Relaxed structures from a DFT study of a stack of α-In2Se3 (fourfold side up), α-In2Se3 (fourfold side down) and α-In2Se3 (fourfold side down) (bottom to top) in AcBbA CbBaC AbBcA stacking; sites lettered from the bottom, anions in capitals

They can include metastable forms, forms that only their symmetry keeps from distorting, and reference structures, such as a clean host or a free molecule. Many lattices were held, and may come from another functional.

A free-standing sheet (6 In and 9 Se atoms), relaxed in r2SCAN+rVV10:
15
Lattice="3.4881 -2.0138 0 3.4881 2.0138 0 0 0 41" pbc="T T F"
Se 0 0 7.283
In 4.651 0 8.596
Se 2.325 0 10.284
In 2.325 0 12.793
Se 0 0 14.037
Se 4.651 0 17.124
In 2.325 0 18.362
Se 2.325 0 20.877
In 0 0 22.552
Se 4.651 0 23.873
Se 0 0 26.971
In 2.325 0 28.207
Se 2.325 0 30.721
In 4.651 0 32.403
Se 0 0 33.723

A free-standing sheet (6 In and 9 Se atoms), relaxed in rev-vdW-DF2:
15
Lattice="3.5131 -2.0283 0 3.5131 2.0283 0 0 0 41" pbc="T T F"
Se 0 0 7.305
In 4.684 0 8.641
Se 2.342 0 10.326
In 2.342 0 12.865
Se 0 0 14.134
Se 4.684 0 17.084
In 2.342 0 18.345
Se 2.342 0 20.892
In 0 0 22.562
Se 4.684 0 23.91
Se 0 0 26.877
In 2.342 0 28.136
Se 2.342 0 30.682
In 4.684 0 32.361
Se 0 0 33.705

A free-standing sheet (6 In and 9 Se atoms), relaxed in optB86b-vdW:
15
Lattice="3.505 -2.0236 0 3.505 2.0236 0 0 0 41" pbc="T T F"
Se 0 0 7.297
In 4.673 0 8.636
Se 2.337 0 10.32
In 2.337 0 12.857
Se 0 0 14.128
Se 4.673 0 17.082
In 2.337 0 18.347
Se 2.337 0 20.891
In 0 0 22.562
Se 4.673 0 23.912
Se 0 0 26.881
In 2.337 0 28.144
Se 2.337 0 30.687
In 4.673 0 32.366
Se 0 0 33.712

A free-standing sheet (6 In and 9 Se atoms), relaxed in LDA:
15
Lattice="3.4482 -1.9908 0 3.4482 1.9908 0 0 0 41" pbc="T T F"
Se 0 0 7.615
In 4.598 0 8.929
Se 2.299 0 10.576
In 2.299 0 13.075
Se 0 0 14.326
Se 4.598 0 17.136
In 2.299 0 18.38
Se 2.299 0 20.888
In 0 0 22.521
Se 4.598 0 23.852
Se 0 0 26.687
In 2.299 0 27.929
Se 2.299 0 30.435
In 4.598 0 32.076
Se 0 0 33.398
